Relaxed surfaces of Ni4VCu2Pb (I-4m2)

Miller indices refer to the conventional cell with roughly a = 3.5 Å, c = 35.4 Å. A slab's termination, or an adsorbate's site, needn't be the most stable one. Unless it was free, the lattice is the bulk crystal's, which may come from another functional.

A (001) slab (4 Cu, 8 Ni, 2 Pb and 2 V atoms), relaxed in r2SCAN:
16
Lattice="3.5093 0 0 0 3.5093 0 0 0 29.6099" pbc="T T F"
Pb 0 0 7.314
Cu 1.755 0 9.504
Cu 0 1.755 9.551
Ni 0 0 11.308
Ni 1.755 1.755 11.339
V 1.755 0 13.04
Ni 0 1.755 13.016
Ni 0 0 14.805
Ni 1.755 1.755 14.805
Ni 1.755 0 16.594
V 0 1.755 16.57
Ni 0 0 18.302
Ni 1.755 1.755 18.27
Cu 1.755 0 20.059
Cu 0 1.755 20.106
Pb 0 0 22.296

A (118) slab (20 Cu, 40 Ni, 10 Pb and 10 V atoms), relaxed in r2SCAN:
80
Lattice="4.9629 0 0 2.4814 20.3033 0 0 0 24.577" pbc="T T F"
Pb 2.412 7.672 7.322
Cu 1.224 5.197 7.522
Cu 3.671 5.214 7.522
Ni 2.459 3.139 7.863
Ni 4.936 3.16 7.878
Ni 3.726 1.096 8.017
V 1.249 1.116 8.112
Pb 4.986 10.514 8.167
Ni 6.219 17.189 8.2
Ni 2.456 19.323 8.161
Ni 4.995 19.316 8.165
Ni 2.474 15.125 8.309
Ni 4.985 15.134 8.3
V 3.734 17.222 8.337
Cu 3.73 12.99 8.426
Cu 6.216 12.993 8.366
Pb 4.92 6.725 9.445
Cu 1.224 4.114 9.78
Cu 3.725 4.096 9.805
Ni 2.485 1.946 9.994
Ni 4.963 1.922 9.98
Ni 3.733 20.143 10.138
V 6.211 20.154 10.081
V 6.214 15.864 10.222
Ni 2.491 17.987 10.246
Ni 4.979 17.986 10.248
Pb 2.469 9.035 10.308
Ni 3.734 15.826 10.266
Ni 2.488 13.727 10.396
Ni 4.979 13.729 10.406
Cu 3.738 11.53 10.478
Cu 6.217 11.568 10.471
Pb 2.437 5.398 11.929
Cu 1.239 2.813 11.961
Cu 3.723 2.851 11.995
Ni 2.502 0.633 12.085
Ni 4.97 0.637 12.09
V 3.736 18.822 12.226
Ni 6.22 18.846 12.238
Ni 6.22 14.482 12.339
Ni 2.489 16.664 12.289
Ni 4.981 16.664 12.289
V 3.736 14.506 12.351
Ni 2.488 12.388 12.487
Ni 4.983 12.392 12.492
Pb 4.918 7.627 12.648
Cu 3.721 10.212 12.616
Cu 6.204 10.174 12.582
Cu 1.257 1.495 14.099
Cu 3.736 1.457 14.107
Ni 2.488 19.601 14.181
Ni 4.979 19.599 14.171
Pb 4.95 3.989 14.269
Ni 2.491 15.341 14.331
Ni 4.979 15.342 14.329
Ni 3.734 17.502 14.311
Ni 3.733 13.184 14.439
V 6.214 17.464 14.355
V 6.211 13.174 14.496
Ni 2.482 11.103 14.597
Ni 4.966 11.078 14.583
Cu 1.243 8.928 14.772
Cu 3.705 8.911 14.797
Pb 2.438 6.299 15.132
Cu 1.248 0.035 16.151
Cu 3.734 0.031 16.211
V 3.734 16.106 16.24
Ni 2.474 18.203 16.268
Ni 4.985 18.194 16.278
Pb 2.505 2.511 16.41
Ni 2.456 14.005 16.416
Ni 4.995 14.012 16.412
Ni 6.219 16.139 16.377
V 3.731 11.909 16.465
Ni 6.208 11.929 16.56
Ni 2.455 9.865 16.699
Ni 4.941 9.886 16.714
Cu 1.19 7.81 17.055
Cu 3.705 7.827 17.055
Pb 4.894 5.353 17.255

A (101) slab (12 Cu, 24 Ni, 6 Pb and 6 V atoms), relaxed in r2SCAN with the first 16 atoms held:
48
Lattice="3.5093 0 0 -1.7546 17.7984 0 0 0 24.5501" pbc="T T F"
Pb 1.755 9.618 10.772
Cu 0 11.879 10.996
Ni 1.755 13.636 11.17
Ni 0 15.329 11.338
Ni 1.755 17.106 11.514
V 1.755 1.067 11.688
Ni 0 2.779 11.858
Cu 1.755 4.583 12.037
Pb 0 6.796 12.256
Cu 1.755 11.658 12.737
Ni 0 13.476 12.918
V 1.755 15.174 13.086
Ni 0 16.933 13.26
Ni 0 0.912 13.436
Ni 1.755 2.592 13.603
Cu 0 4.362 13.778
Pb 1.755 10.064 7.344
Cu 0 12.255 7.563
Ni 1.755 13.987 7.748
Ni 0 15.729 7.887
Ni 1.755 17.529 8.096
V 1.755 1.366 8.269
Ni 0 3.043 8.393
Cu 1.755 4.778 8.48
Pb 0 7.017 8.689
Cu 1.755 12.031 9.261
Ni 0 13.835 9.407
V 1.755 15.537 9.514
Ni 0 17.318 9.794
Ni 0 1.254 9.939
Ni 1.755 2.922 10.099
Cu 0 4.703 10.266
Pb 1.755 9.389 14.434
Cu 0 11.576 14.585
Ni 1.755 13.335 14.676
Ni 0 15.007 14.827
Ni 1.755 16.731 14.973
V 1.755 0.703 15.241
Ni 0 2.415 15.344
Cu 1.755 4.213 15.56
Pb 0 6.365 15.78
Cu 1.755 11.603 16.379
Ni 0 13.276 16.43
V 1.755 14.903 16.511
Ni 0 16.527 16.681
Ni 0 0.507 16.879
Ni 1.755 2.204 17.028
Cu 0 3.878 17.233

A (100) slab (24 Cu, 48 Ni, 12 Pb and 12 V atoms), relaxed in r2SCAN:
96
Lattice="3.5093 0 0 0 35.4233 0 0 0 23.3332" pbc="T T F"
Cu 1.755 12.692 7.082
Ni 0 14.364 7.202
Ni 1.755 19.418 7.222
Ni 0 21.141 7.221
Cu 1.755 22.838 7.173
Pb 0 7.3 7.344
V 1.755 15.991 7.282
Ni 0 17.617 7.259
Pb 0 28.073 7.303
Cu 1.755 5.104 7.356
Cu 1.755 30.245 7.394
Ni 0 31.976 7.439
Ni 1.755 33.725 7.434
Ni 0 0.104 7.49
V 1.755 1.718 7.501
Ni 0 3.388 7.455
Pb 1.755 10.264 8.794
Pb 1.755 25.236 8.792
Cu 0 12.472 8.851
Ni 1.755 14.252 8.947
V 0 19.468 8.851
Ni 1.755 21.2 8.907
Cu 0 23.026 8.864
Ni 0 15.93 8.967
Ni 1.755 17.663 8.977
Cu 0 5.221 9.144
Cu 0 30.154 9.117
Ni 1.755 31.962 9.106
V 0 33.671 9.066
Ni 1.755 0.051 9.204
Ni 0 1.789 9.191
Ni 1.755 3.448 9.175
Ni 0 21.21 10.642
Cu 1.755 12.381 10.679
Ni 0 14.201 10.693
V 1.755 15.927 10.741
Ni 0 17.705 10.697
Ni 1.755 19.512 10.659
Cu 1.755 23.015 10.656
Pb 0 7.517 10.81
Pb 0 27.899 10.82
Ni 0 0.004 10.922
Ni 0 3.511 10.938
Cu 1.755 5.296 10.917
Cu 1.755 30.166 10.88
Ni 0 31.922 10.88
Ni 1.755 33.617 10.893
V 1.755 1.78 10.976
Ni 0 15.905 12.44
Ni 1.755 17.716 12.411
V 0 19.491 12.357
Ni 1.755 21.223 12.396
Cu 0 23.007 12.417
Pb 1.755 10.188 12.513
Cu 0 12.455 12.453
Ni 1.755 14.211 12.453
Pb 1.755 25.229 12.523
Ni 1.755 31.913 12.64
V 0 33.639 12.592
Ni 1.755 35.416 12.636
Ni 0 1.8 12.674
Ni 1.755 3.498 12.691
Cu 0 5.303 12.678
Cu 0 30.093 12.654
Ni 0 17.762 14.13
Ni 1.755 19.501 14.142
Cu 1.755 12.442 14.216
Ni 0 14.251 14.227
Ni 0 21.159 14.159
Cu 1.755 22.933 14.19
V 1.755 15.96 14.267
Ni 0 3.488 14.426
Ni 0 31.963 14.386
Ni 1.755 33.642 14.366
Ni 0 35.375 14.357
V 1.755 1.756 14.482
Cu 1.755 5.314 14.469
Pb 0 7.524 14.541
Pb 0 27.976 14.539
Cu 1.755 30.184 14.482
Ni 1.755 17.816 15.843
V 0 19.43 15.832
Cu 0 12.534 15.939
Ni 1.755 14.265 15.894
Ni 0 16.013 15.899
Ni 1.755 21.1 15.878
Pb 1.755 10.362 16.03
Cu 0 22.816 15.977
Pb 1.755 25.012 15.989
Ni 0 1.706 16.111
Ni 1.755 3.43 16.112
Ni 1.755 32.076 16.132
V 0 33.702 16.052
Ni 1.755 35.329 16.074
Cu 0 5.126 16.16
Cu 0 30.403 16.251

A (215) slab (28 Cu, 56 Ni, 14 Pb and 14 V atoms), relaxed in r2SCAN with the first 43 atoms held:
112
Lattice="7.847 0 0 -3.9235 18.141 0 0 0 25.2804" pbc="T T F"
Ni 2.354 1.867 10.725
Ni 4.708 5.441 10.737
Ni 3.923 16.433 10.713
V 6.278 0.141 11.107
V 0.785 3.762 11.109
Cu 3.139 7.335 11.121
Cu 0 14.71 11.095
Pb 1.569 9.723 11.396
Ni 4.708 2.037 11.491
Ni -0.785 5.598 11.506
Ni -1.569 16.616 11.476
Pb 3.923 12.491 11.586
Ni 0.785 0.293 11.877
Ni 3.139 3.95 11.871
Cu 5.493 7.552 11.877
Cu 2.354 14.832 11.871
Ni 0.785 16.773 12.245
Ni 7.062 2.206 12.257
Ni 1.569 5.781 12.269
V 3.139 0.48 12.639
V 5.493 4.102 12.641
Cu -3.139 15.049 12.627
Cu 0 7.674 12.653
Pb -1.569 10.062 12.928
Ni 1.569 2.376 13.023
Ni 3.923 5.937 13.038
Ni 3.139 16.955 13.008
Pb 0.785 12.831 13.118
Ni 5.493 0.632 13.41
Ni 0 4.289 13.403
Cu 2.354 7.891 13.409
Cu -0.785 15.172 13.404
Ni 3.923 2.546 13.789
Ni 6.278 6.12 13.801
Ni -2.354 17.112 13.777
V 0 0.82 14.172
V 2.354 4.441 14.173
Cu 4.708 8.013 14.186
Cu 1.569 15.389 14.159
Pb 3.139 10.402 14.46
Ni 0 17.295 14.541
Ni 6.278 2.715 14.555
Ni 0.785 6.277 14.57
Cu -0.796 6.231 7.301
Ni -1.529 17.494 7.39
Ni 0.858 1.182 7.788
Ni 3.264 4.506 7.763
Ni 2.302 15.898 7.762
Cu 1.563 6.31 7.988
Cu -1.553 14.285 7.999
V 7.05 3.015 8.206
Pb 0.162 8.698 8.186
V 0.753 17.63 8.178
Ni 3.162 1.435 8.417
Ni -3.179 16.044 8.423
Ni 5.513 4.823 8.454
Ni 1.509 3.249 8.744
Cu 3.907 6.685 8.717
Cu 0.805 14.253 8.735
Pb 2.22 11.867 8.795
Ni 3.113 17.851 8.783
Ni 5.49 1.557 9.182
Ni -0.031 5.04 9.223
Ni -0.739 16.115 9.177
Cu 6.259 6.956 9.549
Cu 3.134 14.373 9.528
V -2.348 17.964 9.547
V 3.915 3.388 9.596
Pb 4.72 9.239 9.716
Pb -0.888 12.229 9.818
Ni -0.022 1.708 10.008
Ni 2.354 5.223 9.966
Ni 1.577 16.291 9.98
Cu 0.799 7.172 10.34
Cu -2.379 14.528 10.283
Ni -0.01 18.118 10.341
Ni 6.263 3.596 10.36
Pb -2.327 13.197 14.763
Ni 2.354 0.981 14.929
Ni 4.713 4.615 14.94
Cu -0.746 8.213 14.929
Cu 3.908 15.514 14.966
Ni 0.8 2.882 15.273
Ni 3.14 6.462 15.296
Ni 2.35 17.477 15.302
V 4.707 1.191 15.69
V -0.8 4.774 15.739
Cu -1.561 15.756 15.696
Cu 1.564 8.345 15.756
Ni 3.129 3.036 16.097
Ni 5.459 6.642 16.136
Pb 0.143 10.684 16.097
Ni -3.123 17.666 16.071
Pb 2.201 13.677 16.313
Ni 7.11 1.327 16.515
Ni 1.574 4.897 16.492
Cu 3.905 8.514 16.538
Cu 0.75 15.997 16.599
Ni 0.003 6.742 16.834
Ni -0.824 17.891 16.828
Ni 5.462 3.154 16.856
V 1.56 1.564 17.066
V 3.953 5.114 17.098
Cu -1.562 8.668 17.125
Pb 4.907 11.05 17.229
Cu 3.128 16.303 17.239
Ni 5.379 0.034 17.49
Ni -0.076 3.388 17.482
Ni 2.422 6.833 17.52
Pb -0.987 14.06 17.764
Ni 6.254 5.224 17.885
Cu -2.369 16.408 17.942

A (110) slab (20 Cu, 40 Ni, 10 Pb and 10 V atoms), relaxed in r2SCAN with the first 24 atoms held:
80
Lattice="4.9629 0 0 -2.4814 17.7117 0 0 0 26.9671" pbc="T T F"
Ni 0 0 12.243
Ni 2.481 0 12.243
Ni 0 3.487 12.243
Ni 2.481 3.474 12.243
Pb 0 7.525 12.243
Pb 2.481 10.187 12.243
Ni 0 14.238 12.243
Ni 2.481 14.224 12.243
V 1.241 1.768 13.484
Ni 3.722 1.786 13.484
Cu 1.241 5.301 13.484
Cu 3.722 5.253 13.484
Cu 1.241 12.411 13.484
Cu -1.241 12.459 13.484
Ni -1.241 15.926 13.484
V 1.241 15.944 13.484
Ni 0 0 14.724
Ni 2.481 0 14.724
Ni 0 3.474 14.724
Ni 2.481 3.487 14.724
Pb 2.481 7.525 14.724
Pb 0 10.187 14.724
Ni 0 14.224 14.724
Ni 2.481 14.238 14.724
Ni 0 0 7.452
Ni 2.481 0 7.453
Ni 3.721 1.815 8.499
Cu 3.698 4.99 8.451
Cu 1.208 5.096 8.476
Cu 1.274 12.616 8.476
Cu -1.217 12.722 8.451
Ni -1.239 15.897 8.499
V 1.236 1.727 8.634
V 1.246 15.985 8.634
Pb 2.511 7.279 9.507
Pb -0.03 10.433 9.507
Ni 0 0 9.813
Ni 2.481 0 9.814
Ni 0.011 3.462 9.755
Ni 2.466 3.46 9.765
Ni 2.47 14.25 9.755
Ni 0.015 14.252 9.765
Ni 1.234 1.798 11.013
V 3.72 1.774 10.969
Cu 1.251 5.263 11.001
Cu 3.741 5.291 10.988
Cu -1.259 12.421 10.988
Cu 1.23 12.449 11.001
V -1.239 15.938 10.969
Ni 1.248 15.914 11.013
Ni 1.243 1.785 15.949
Ni 1.239 15.927 15.949
V 3.726 1.751 16
Cu 1.25 5.255 15.971
Cu 3.733 5.303 15.958
Cu -1.252 12.409 15.958
Cu 1.231 12.457 15.971
V -1.244 15.96 16
Ni 0 0 17.221
Ni 2.481 0 17.224
Ni 0.009 3.492 17.193
Ni 2.486 3.47 17.191
Ni -0.004 14.242 17.191
Ni 2.472 14.22 17.193
Pb 0.038 7.487 17.296
Pb 2.443 10.224 17.296
V 1.248 1.763 18.341
V 1.233 15.949 18.341
Ni 3.727 1.717 18.427
Ni -1.246 15.994 18.427
Cu 3.726 5.238 18.467
Cu 1.265 5.262 18.53
Cu 1.217 12.45 18.53
Cu -1.245 12.473 18.467
Pb 2.567 7.531 19.543
Pb -0.086 10.181 19.543
Ni 0.037 3.39 19.559
Ni 2.474 3.401 19.556
Ni 0.007 14.311 19.556
Ni 2.445 14.321 19.559

A (112) slab (20 Cu, 40 Ni, 10 Pb and 10 V atoms), relaxed in r2SCAN with the first 29 atoms held:
80
Lattice="4.9629 0 0 0 17.8846 0 0 0 26.3651" pbc="T T F"
Cu 3.722 4.341 11.213
Cu 1.241 4.389 11.22
Ni 0 13.411 11.231
Ni 2.481 13.398 11.229
Ni 0 16.852 11.713
Ni 2.481 16.852 11.713
Ni 0 2.408 12.195
Ni 2.481 2.421 12.197
Cu 1.241 11.43 12.206
Cu 3.722 11.478 12.213
V 1.241 14.929 12.696
Ni 3.722 14.911 12.694
Pb 2.481 6.419 12.757
Pb 0 9.055 13.126
V 3.722 0.546 13.187
Ni 1.241 0.564 13.189
Cu 1.241 3.997 13.67
Cu 3.722 4.045 13.677
Ni 0 13.054 13.686
Ni 2.481 13.067 13.688
Ni 0 16.507 14.17
Ni 2.481 16.507 14.17
Ni 0 2.077 14.654
Ni 2.481 2.063 14.652
Cu 1.241 11.133 14.67
Cu 3.722 11.086 14.663
Pb 0 6.075 15.214
Ni 1.241 14.567 15.151
V 3.722 14.585 15.154
Cu 1.273 12.32 7.278
Cu 3.748 12.399 7.29
Ni 2.486 3.015 7.396
Ni 4.927 2.998 7.387
Ni 3.725 15.605 7.854
Pb 2.375 7.104 8.037
Pb 4.96 9.977 7.987
V 1.243 15.663 7.967
Ni 1.237 1.188 8.281
V 3.718 1.244 8.373
Cu 1.234 4.677 8.737
Cu 3.699 4.705 8.677
Ni 0.019 13.788 8.766
Ni 2.468 13.782 8.756
Ni 2.481 17.197 9.229
Ni 4.962 17.195 9.232
Cu 1.227 11.831 9.742
Cu 3.712 11.79 9.731
Ni 2.479 2.747 9.753
Ni 4.957 2.773 9.754
Pb 4.892 6.745 10.222
Ni 1.25 15.247 10.238
V 3.726 15.295 10.21
Pb 2.436 9.419 10.513
V 1.24 0.885 10.699
Ni 3.722 0.907 10.745
Ni 3.731 0.237 15.633
V 1.245 0.205 15.675
Pb 2.406 8.772 15.669
Cu 3.716 3.646 16.14
Ni 2.482 12.701 16.132
Ni 4.956 12.725 16.133
Cu 1.229 3.684 16.152
Ni 0.001 16.192 16.576
Ni 2.484 16.193 16.575
Ni 2.497 1.684 17.117
Ni 4.958 1.69 17.123
Cu 3.717 10.839 17.187
Cu 1.221 10.826 17.253
V 1.241 14.251 17.56
Ni 3.724 14.277 17.6
Pb 4.868 8.384 17.767
Pb 2.486 5.452 17.889
V 3.732 17.674 17.99
Ni 1.245 17.753 18.134
Ni 0.007 12.512 18.537
Cu 1.269 3.041 18.614
Cu 3.759 3.122 18.618
Ni 2.449 12.532 18.55
Ni 0.017 15.817 18.949
Ni 2.476 15.821 18.949

A (219) slab (28 Cu, 56 Ni, 14 Pb and 14 V atoms), relaxed in r2SCAN with the first 45 atoms held:
112
Lattice="7.847 0 0 -2.3541 19.0677 0 0 0 25.9837" pbc="T T F"
Ni 1.569 7.308 10.919
Cu 0 9.239 10.995
Cu 1.569 17.095 11.241
Ni 0 19.038 11.311
Ni 0.785 1.829 11.415
Ni 7.062 3.778 11.482
V 5.493 5.711 11.556
Ni 3.923 7.586 11.653
Cu 2.354 9.574 11.706
Ni 4.708 0.248 12.045
Cu 3.923 17.341 11.988
V 3.139 2.136 12.137
Pb 5.493 14.984 12.083
Ni 1.569 4.069 12.211
Ni 0 6.018 12.279
Pb 3.139 12.221 12.34
Ni 6.278 7.89 12.377
Cu 4.708 9.82 12.452
Cu -1.569 17.676 12.699
Ni 7.062 0.551 12.769
Ni 5.493 2.41 12.873
Ni 3.923 4.36 12.94
V 2.354 6.292 13.014
Ni 0.785 8.168 13.111
Cu -0.785 10.155 13.163
Cu 0.785 17.922 13.446
Ni 1.569 0.829 13.503
Pb 2.354 15.566 13.54
V 0 2.718 13.595
Ni 6.278 4.65 13.669
Ni 4.708 6.6 13.736
Ni 3.139 8.471 13.835
Pb 0 12.802 13.797
Cu 1.569 10.401 13.91
Ni 3.923 1.133 14.227
Cu 3.139 18.258 14.157
Ni 2.354 2.991 14.33
Ni 0.785 4.941 14.398
V -0.785 6.873 14.472
Ni 5.493 8.749 14.569
Cu 3.923 10.737 14.621
Cu 5.493 18.503 14.903
Ni 6.278 1.411 14.961
Pb -0.785 16.147 14.998
V 4.708 3.299 15.052
Ni 5.39 5.588 7.43
Cu 3.927 7.523 7.36
Pb 4.693 10.152 7.882
Ni 1.564 4.179 8.025
Ni 0.005 6.007 8.054
Cu 6.256 7.865 8.068
Ni 5.526 2.664 8.687
V 3.866 4.514 8.744
Ni 2.346 6.353 8.703
Cu 0.753 8.239 8.736
Cu 2.395 16.286 9.167
Ni 0.832 18.232 9.226
Ni 0.034 2.832 9.334
Pb 1.613 10.89 9.329
V 1.597 0.984 9.359
Ni 6.313 4.785 9.398
Pb 3.876 13.963 9.378
Ni 4.685 6.669 9.494
Cu 3.106 8.584 9.505
Cu 4.712 16.594 9.804
Ni 3.919 1.297 9.875
Ni 3.167 18.523 9.882
Ni 2.365 3.14 10.054
V 0.78 5.074 10.061
Ni -0.781 6.988 10.208
Cu 5.489 8.93 10.241
Cu -0.771 16.854 10.398
Ni 5.507 18.766 10.538
Pb 0.769 14.497 10.603
V 6.264 1.561 10.663
Pb 6.189 11.561 10.727
Ni 4.683 3.486 10.796
Ni 3.115 5.436 10.837
Ni 3.142 5.226 15.093
Ni 1.573 7.196 15.188
Ni -0.016 9.07 15.316
Pb 4.746 13.345 15.288
Cu 6.247 10.939 15.418
Cu -0.009 18.853 15.621
Ni 0.791 1.718 15.678
Ni 7.055 3.568 15.782
Ni 5.495 5.529 15.802
V 3.912 7.449 15.907
Ni 2.298 9.316 16.097
Cu 0.75 11.273 16.09
Cu 4.729 0.068 16.378
Ni 3.16 2.042 16.395
V 1.556 3.903 16.545
Ni -0.031 5.846 16.533
Pb 1.676 13.93 16.518
Pb 3.835 16.798 16.474
Ni 6.316 7.766 16.697
Ni 4.611 9.507 16.662
Cu 3.075 11.531 16.672
Cu 7.062 0.433 17.08
Ni 5.507 2.355 17.173
Ni 2.306 6.138 17.245
V 0.755 7.95 17.21
Ni 3.937 4.2 17.285
Cu 1.534 0.75 17.825
V 6.313 4.536 17.79
Ni 4.624 6.447 17.847
Ni -0.031 2.651 17.889
Pb 0.722 17.551 17.937
Cu 3.896 1.12 18.453
Ni 2.267 2.95 18.517
Ni 0.746 4.806 18.566

A (116) slab (20 Cu, 40 Ni, 10 Pb and 10 V atoms), relaxed in r2SCAN:
80
Lattice="4.9629 0 0 0 19.2125 0 0 0 25.5933" pbc="T T F"
Cu 3.819 11.592 6.943
Pb 2.019 9.464 6.98
Cu 1.291 12.009 6.962
Ni 2.492 0.385 7.611
Ni 4.95 0.374 7.595
Ni 1.252 17.597 7.981
V 3.733 17.651 8.088
Ni 0.037 15.555 8.386
Ni 2.479 15.558 8.381
Ni 1.261 13.511 8.73
V 3.745 13.48 8.76
Pb 2.393 4.017 8.856
Ni 0.048 11.353 9.014
Ni 2.531 11.37 9.022
Cu 3.71 1.614 9.311
Cu 3.734 9.252 9.341
Cu 1.248 1.584 9.352
Pb 4.96 6.638 9.545
Cu 1.245 9.145 9.472
Ni 0.007 18.702 9.842
Ni 2.486 18.683 9.838
V 1.253 16.619 10.182
Ni 3.734 16.616 10.234
Ni 0.014 14.49 10.612
Ni 2.503 14.486 10.611
V 1.261 12.369 10.874
Ni 3.756 12.352 10.875
Pb 4.932 3.239 11.165
Ni 0.014 10.272 11.28
Ni 2.504 10.286 11.277
Cu 3.728 8.104 11.605
Cu 3.733 0.604 11.693
Cu 1.244 0.658 11.687
Cu 1.236 8.117 11.687
Pb 2.444 5.592 11.785
Ni 0.013 17.658 12.06
Ni 2.49 17.672 12.071
Ni 1.26 15.608 12.479
V 3.742 15.586 12.472
Ni 0.025 13.444 12.797
Ni 2.504 13.444 12.797
Ni 1.26 11.279 13.114
V 3.742 11.301 13.121
Ni 0.013 9.229 13.534
Ni 2.49 9.215 13.522
Pb 2.444 2.083 13.808
Cu 1.244 7.017 13.906
Cu 3.733 7.07 13.9
Cu 1.236 18.77 13.906
Cu 3.728 18.783 13.989
Ni 0.014 16.615 14.313
Ni 2.504 16.601 14.316
Pb 4.932 4.436 14.428
V 1.261 14.518 14.72
Ni 3.756 14.535 14.719
Ni 0.014 12.397 14.982
Ni 2.503 12.402 14.983
V 1.253 10.268 15.411
Ni 3.734 10.271 15.36
Ni 0.007 8.185 15.751
Ni 2.486 8.205 15.755
Pb 4.96 1.037 16.048
Cu 1.245 17.742 16.121
Cu 1.248 6.091 16.242
Cu 3.71 6.061 16.282
Cu 3.734 17.635 16.252
Ni 0.048 15.534 16.579
Ni 2.531 15.517 16.571
Pb 2.393 3.658 16.737
V 3.745 13.408 16.833
Ni 1.261 13.376 16.863
Ni 0.037 11.332 17.207
Ni 2.479 11.329 17.212
V 3.733 9.237 17.505
Ni 1.252 9.29 17.613
Ni 2.492 7.29 17.982
Ni 4.95 7.301 17.998
Cu 1.291 14.878 18.631
Pb 2.019 17.423 18.614
Cu 3.819 15.295 18.65
